Relaxed structures from a DFT study of these cases:
- perovskite BaTiO3 with 2 Sn for Ti in 8 formula units; one quasi-random cell, stress-free
- perovskite BaSnO3; stress-free

They can include metastable forms, forms that only their symmetry keeps from distorting, and reference structures, such as a clean host or a free molecule. Many lattices were held, and may come from another functional. Learned potentials proposed many of the starting structures, and made any amorphous part.

A crystal, started in the perovskite structure (Ba4SnTi3O12), loosely relaxed in PBEsol with the lattice free:
{"group": "Cmc2_1", "cell": {"a": 11.324, "b": 11.329, "c": 8.147}, "sites": [["Ba", "4a", 0, 0.2524, 0.0156], ["Ba", "4a", 0, 0.254, 0.5158], ["Ba", "8b", 0.2464, 0.4991, 0.0155], ["O", "4a", 0, 0.0001, 0.5096], ["O", "4a", 0, 0.4998, 0.0016], ["O", "8b", 0.1225, 0.3795, 0.7573], ["O", "8b", 0.1258, 0.372, 0.2575], ["O", "8b", 0.1282, 0.131, 0.7573], ["O", "8b", 0.1301, 0.1272, 0.2572], ["O", "8b", 0.2498, 0.2501, 0.5009], ["Sn", "4a", 0, 0.0008, 0.7604], ["Ti", "4a", 0, 0.4922, 0.7735], ["Ti", "8b", 0.2452, 0.2541, 0.2759]]}

A crystal, started in the perovskite structure (Ba4SnTi3O12), relaxed in PBEsol with the lattice free:
{"group": "Cm", "cell": {"a": 11.341, "b": 11.333, "c": 4.067, "beta": 90.19}, "sites": [["Ba", "2a", 0.0007, 0, 0.011], ["Ba", "2a", 0.4943, 0, 0.0125], ["Ba", "4b", 0.2467, 0.2464, 0.0112], ["O", "2a", 0.2491, 0.5, 0], ["O", "2a", 0.2512, 0, 0.9848], ["O", "4b", 0.1214, 0.3697, 0.4958], ["O", "4b", 0.1287, 0.1221, 0.4958], ["O", "4b", 0.3771, 0.1262, 0.4962], ["O", "4b", 0.3796, 0.3719, 0.4954], ["O", "4b", 0.4997, 0.2508, 0.9833], ["Sn", "2a", 0.249, 0.5, 0.5014], ["Ti", "2a", 0.2406, 0, 0.5267], ["Ti", "4b", 0.4938, 0.2452, 0.5318]]}

A crystal, started in the perovskite structure (Ba4SnTi3O12), relaxed in r2SCAN+rVV10 with the lattice free:
{"group": "Cm", "cell": {"a": 11.373, "b": 11.364, "c": 4.076, "beta": 90.19}, "sites": [["Ba", "2a", 0.0004, 0, 0.0102], ["Ba", "2a", 0.4949, 0, 0.0114], ["Ba", "4b", 0.2469, 0.2468, 0.0104], ["O", "2a", 0.2491, 0.5, 0.0004], ["O", "2a", 0.2512, 0, 0.9839], ["O", "4b", 0.1216, 0.3702, 0.4968], ["O", "4b", 0.1289, 0.1219, 0.4963], ["O", "4b", 0.3774, 0.1267, 0.4967], ["O", "4b", 0.3791, 0.3722, 0.4964], ["O", "4b", 0.4996, 0.2508, 0.9823], ["Sn", "2a", 0.249, 0.5, 0.5016], ["Ti", "2a", 0.2402, 0, 0.5269], ["Ti", "4b", 0.4936, 0.2451, 0.5318]]}

A crystal, started in the perovskite structure (Ba4SnTi3O12), relaxed in LDA with the lattice free:
{"group": "Cm", "cell": {"a": 11.238, "b": 11.234, "c": 4.016, "beta": 90.11}, "sites": [["Ba", "2a", 0.0013, 0, 0.0093], ["Ba", "2a", 0.4944, 0, 0.0104], ["Ba", "4b", 0.2473, 0.2463, 0.0097], ["O", "2a", 0.249, 0.5, 0.0001], ["O", "2a", 0.2508, 0, 0.9888], ["O", "4b", 0.121, 0.37, 0.4967], ["O", "4b", 0.1277, 0.1227, 0.4968], ["O", "4b", 0.3761, 0.1257, 0.4971], ["O", "4b", 0.3793, 0.3717, 0.4964], ["O", "4b", 0.4996, 0.2507, 0.9872], ["Sn", "2a", 0.249, 0.5, 0.5012], ["Ti", "2a", 0.2424, 0, 0.5224], ["Ti", "4b", 0.4949, 0.2462, 0.5278]]}
